Relaxed surfaces of BiCsBa2Au2 (P-3m1)

Miller indices refer to the conventional cell with roughly a = 5.8 Å, c = 7.7 Å. A slab's termination, or an adsorbate's site, needn't be the most stable one. Unless it was free, the lattice is the bulk crystal's, which may come from another functional.

A (0001) slab (8 Au, 8 Ba, 4 Bi and 4 Cs atoms), relaxed in r2SCAN+rVV10:
24
Lattice="5.686 0 0 0 9.8485 0 0 0 31.412" pbc="T T F"
Cs 0 0.099 8.051
Au 2.843 8.393 9.765
Au 0 3.146 9.984
Ba 0 6.467 10.461
Ba 2.843 1.716 10.765
Bi 2.843 5.006 11.937
Bi 0 9.742 11.92
Ba 0 3.296 13.45
Ba 2.843 8.194 13.505
Au 0 6.551 14.194
Au 2.843 1.659 14.267
Cs 2.843 4.947 15.724
Cs 0 9.826 15.688
Au 0 3.265 17.145
Au 2.843 8.222 17.218
Ba 0 6.579 17.907
Ba 2.843 1.628 17.962
Bi 2.843 5.031 19.492
Bi 0 9.767 19.475
Ba 0 3.209 20.647
Ba 2.843 8.305 20.951
Au 2.843 1.778 21.428
Au 0 6.38 21.647
Cs 2.843 4.825 23.361

A (0001) slab (4 Au, 4 Ba, 2 Bi and 2 Cs atoms), relaxed in r2SCAN+rVV10 with the first 5 atoms held:
12
Lattice="5.686 0 0 -2.843 4.9243 0 0 0 29.9208" pbc="T T F"
Bi 0 0 11.948
Ba 0 3.283 13.453
Au 2.843 1.641 14.215
Cs 0 0 15.706
Au 0 3.283 17.197
Cs 0 0 8.019
Au 0 3.283 9.83
Ba 2.843 1.641 10.763
Ba 2.843 1.641 17.944
Bi 0 0 19.465
Ba 0 3.283 20.988
Au 2.843 1.641 21.104

A (01-12) slab (10 Au, 10 Ba, 5 Bi and 5 Cs atoms), relaxed in r2SCAN+rVV10:
30
Lattice="5.686 0 0 0 12.3888 0 0 0 28.731" pbc="T T F"
Cs 0 2.155 7.932
Bi 2.843 8.429 8.313
Ba 0 10.526 8.387
Au 2.843 4.374 8.572
Ba 0 6.306 8.653
Au 2.843 12.257 8.819
Ba 2.843 2.213 11.171
Au 0 4.063 11.186
Au 0 8.435 11.167
Bi 0 0.104 11.379
Cs 2.843 6.267 11.429
Ba 2.843 10.228 11.573
Ba 0 6.109 14.112
Au 2.843 12.327 14.172
Bi 2.843 3.915 14.366
Cs 0 10.109 14.366
Ba 0 1.72 14.619
Au 2.843 7.891 14.559
Ba 2.843 9.99 17.158
Cs 2.843 1.562 17.302
Bi 0 7.725 17.352
Au 0 3.766 17.545
Ba 2.843 5.616 17.56
Au 0 11.783 17.564
Au 2.843 7.96 19.912
Ba 0 1.523 20.078
Au 2.843 3.456 20.159
Ba 0 9.692 20.344
Bi 2.843 11.789 20.418
Cs 0 5.674 20.799

A (01-11) slab (16 Au, 16 Ba, 8 Bi and 8 Cs atoms), relaxed in r2SCAN+rVV10 with the first 22 atoms held:
48
Lattice="9.4245 0 0 3.4305 10.8423 0 0 0 32.8558" pbc="T T F"
Au 9.332 3.011 12.865
Au 11.047 8.432 12.865
Ba 2.23 5.258 13.82
Ba 3.945 10.679 13.82
Bi 3.431 1.897 14.368
Bi 5.146 7.318 14.368
Ba 6.346 3.956 14.917
Ba 8.061 9.377 14.917
Au 6.954 0.782 15.872
Au 8.669 6.203 15.872
Cs 9.858 2.845 16.428
Cs 11.573 8.266 16.428
Au 3.338 4.908 16.984
Au 5.053 10.329 16.984
Ba 3.945 1.734 17.939
Ba 5.661 7.155 17.939
Bi 6.861 3.793 18.487
Bi 8.576 9.214 18.487
Ba 8.061 0.431 19.036
Ba 9.777 5.852 19.036
Au 0.96 2.678 19.991
Au 2.675 8.099 19.991
Cs 6.269 9.94 7.648
Au 5.551 1.037 9.067
Au 7.375 6.797 9.081
Ba 8.133 3.402 9.763
Ba 10.01 8.758 9.791
Bi 1.72 5.392 10.206
Bi 3.535 10.835 10.154
Ba 2.927 2.138 10.83
Ba 4.603 7.398 10.83
Au 7.108 9.678 11.313
Au 5.425 4.243 11.667
Cs 6.476 0.907 12.362
Cs 8.184 6.385 12.387
Cs 3.823 4.725 20.469
Cs 5.531 10.203 20.494
Au 6.582 6.867 21.189
Au 4.899 1.432 21.543
Ba 7.404 3.712 22.026
Ba 9.08 8.973 22.026
Bi 10.287 5.719 22.649
Bi 8.472 0.275 22.702
Ba 1.997 2.352 23.065
Ba 3.874 7.709 23.093
Au 4.632 4.314 23.775
Au 6.456 10.073 23.788
Cs 5.738 1.17 25.208

A (12-32) slab (14 Au, 14 Ba, 7 Bi and 7 Cs atoms), relaxed in r2SCAN+rVV10 with the first 18 atoms held:
42
Lattice="9.4245 0 0 2.5634 13.3882 0 0 0 26.6112" pbc="T T F"
Ba 1.2 3.03 11.526
Au 2.471 9.718 11.532
Bi 7.709 5.158 11.638
Cs 8.991 11.852 11.638
Au 3.523 0.598 11.744
Ba 4.794 7.286 11.75
Au 7.617 1.488 13.2
Ba 8.91 8.188 13.194
Cs 4.712 3.622 13.306
Bi 5.994 10.316 13.306
Au 1.808 5.756 13.411
Ba 3.078 12.445 13.418
Au 5.901 6.647 14.868
Ba 7.194 13.346 14.861
Bi 1.715 2.086 14.973
Cs 2.997 8.781 14.973
Ba 8.224 4.215 15.085
Au 9.517 10.914 15.079
Cs 2.608 1.799 7.635
Ba 6.757 6.164 8.406
Bi 4.25 8.483 8.401
Au 8.127 12.776 8.359
Au 8.916 3.629 8.517
Ba 10.806 10.528 8.602
Cs 1.346 6.476 9.55
Au 4.236 4.353 9.879
Au 8.042 8.847 9.876
Ba 5.591 11.274 9.886
Bi 0.152 0.047 9.969
Ba 6.599 1.988 10.125
Ba 2.825 5.257 16.486
Bi 9.272 7.198 16.642
Au 5.189 2.891 16.732
Ba 6.396 9.359 16.725
Au 3.946 11.785 16.735
Cs 8.078 0.768 17.061
Ba 10.607 10.105 18.009
Au 9.933 3.616 18.094
Ba 2.667 1.081 18.205
Bi 7.738 12.15 18.21
Au 3.861 7.857 18.253
Cs 6.817 5.446 18.976
